Relaxed structures: CoAl(110) on TaN-ended Ta2N(11−21) (ε-Fe2N structure)

The metal film is strained to fit the substrate, and the learned potential PET-MAD placed it. DFT then relaxed the substrate's upper half and the film's two nearest planes, with the rest of the film rigid.

The substrate's slab alone (24 N and 48 Ta atoms), relaxed in r2SCAN+rVV10:
72
Lattice="5.7922 7.0747 0 -8.6411 7.0747 0 0 0 27.3465" pbc="T T F"
N -0.984 2.823 5.509
N -4.52 5.732 5.5
N 2.696 5.732 5.5
N -2.408 9.898 5.509
N -8.105 6.657 6.272
N -0.888 6.657 6.272
Ta -5.987 6.898 6.319
Ta 1.23 6.898 6.319
N -6.213 9.068 6.25
N 1.003 9.068 6.25
Ta -2.623 2.221 6.433
Ta -0.627 4.531 6.443
Ta -4.047 9.295 6.433
Ta -2.051 11.605 6.443
Ta 0.334 1.699 6.528
Ta -1.09 8.774 6.528
Ta -4.964 4.109 6.603
Ta 2.252 4.109 6.603
Ta -3.001 6.407 6.634
Ta 4.216 6.407 6.634
N -4.47 7.588 7.636
N 2.747 7.588 7.636
Ta -2.651 4.19 8.512
Ta -4.075 11.264 8.512
Ta -7.961 6.535 8.568
Ta -0.744 6.535 8.568
Ta -6.012 8.873 8.577
Ta 1.205 8.873 8.577
N -4.78 3.913 8.749
N 2.437 3.913 8.749
Ta -1.609 1.317 8.951
Ta 0.323 3.675 8.95
Ta -4.964 6.033 8.95
Ta 2.253 6.033 8.95
Ta -3.033 8.392 8.951
Ta -1.102 10.75 8.95
N -1.153 4.922 9.908
N -6.454 7.276 9.928
N 0.763 7.276 9.928
N -2.577 11.997 9.909
Ta 0.675 1.395 10.906
Ta 2.633 3.751 10.879
Ta -2.673 6.091 10.891
Ta 4.543 6.091 10.891
Ta -0.75 8.47 10.906
Ta 1.209 10.826 10.879
N -2.852 8.239 11.14
N 4.365 8.239 11.14
Ta -1.585 3.309 11.243
Ta -3.009 10.384 11.243
Ta -6.898 5.657 11.28
Ta 0.319 5.657 11.28
Ta -4.96 8.012 11.299
Ta 2.257 8.012 11.299
N -6.503 9.257 12.267
N 0.714 9.257 12.267
Ta -1.211 1.037 13.228
Ta 0.632 3.441 13.152
Ta -4.637 5.772 13.17
Ta 2.58 5.772 13.17
Ta -2.635 8.112 13.228
Ta -0.792 10.515 13.152
Ta -3.519 3.02 13.405
Ta -1.685 5.314 13.442
Ta -7.032 7.608 13.445
Ta 0.185 7.608 13.445
Ta -4.943 10.094 13.405
Ta -3.109 12.389 13.442
N -1.446 3.152 13.603
N 0.453 5.519 13.585
N -2.87 10.227 13.603
N -0.971 12.593 13.585

The strained film alone (36 Al and 36 Co atoms), relaxed in r2SCAN+rVV10:
72
Lattice="5.7922 7.0747 0 -8.6411 7.0747 0 0 0 27.3465" pbc="T T F"
Al 0.77 0.942 15.671
Al -1.794 1.728 15.671
Al 2.384 4.872 15.671
Al -0.18 5.658 15.671
Al -2.744 6.444 15.671
Al -5.307 7.23 15.671
Al 1.435 9.588 15.671
Al -1.129 10.375 15.671
Al -3.693 11.161 15.671
Co 0.295 3.3 15.851
Co -2.269 4.086 15.851
Co -4.832 4.872 15.851
Co 4.473 6.444 15.851
Co 1.909 7.23 15.851
Co -0.654 8.016 15.851
Co -3.218 8.802 15.851
Co -5.782 9.588 15.851
Co -1.604 12.733 15.851
Co -0.512 1.334 17.773
Al 1.577 2.906 17.773
Al -0.987 3.692 17.773
Al -3.551 4.478 17.773
Co 3.666 4.478 17.773
Al -6.115 5.264 17.773
Co 1.102 5.264 17.773
Co -1.462 6.05 17.773
Co -4.026 6.836 17.773
Al 3.191 6.836 17.773
Co -6.589 7.622 17.773
Al 0.627 7.622 17.773
Al -1.937 8.408 17.773
Al -4.501 9.194 17.773
Co 2.716 9.194 17.773
Co 0.152 9.981 17.773
Co -2.411 10.767 17.773
Al -2.886 13.125 17.773
Al 0.769 0.94 19.774
Al -1.794 1.726 19.774
Co 0.295 3.299 19.774
Co -2.269 4.085 19.774
Co -4.833 4.871 19.774
Al 2.384 4.871 19.774
Al -0.18 5.657 19.774
Al -2.744 6.443 19.774
Co 4.473 6.443 19.774
Al -5.308 7.229 19.774
Co 1.909 7.229 19.774
Co -0.655 8.015 19.774
Co -3.219 8.801 19.774
Co -5.783 9.587 19.774
Al 1.434 9.587 19.774
Al -1.13 10.373 19.774
Al -3.694 11.159 19.774
Co -1.605 12.732 19.774
Co -0.512 1.333 21.767
Al 1.577 2.906 21.767
Al -0.987 3.692 21.767
Al -3.551 4.478 21.767
Co 3.666 4.478 21.767
Al -6.115 5.264 21.767
Co 1.102 5.264 21.767
Co -1.462 6.05 21.767
Co -4.026 6.836 21.767
Al 3.191 6.836 21.767
Co -6.59 7.622 21.767
Al 0.627 7.622 21.767
Al -1.937 8.408 21.767
Al -4.501 9.194 21.767
Co 2.716 9.194 21.767
Co 0.152 9.98 21.767
Co -2.412 10.766 21.767
Al -2.886 13.125 21.767
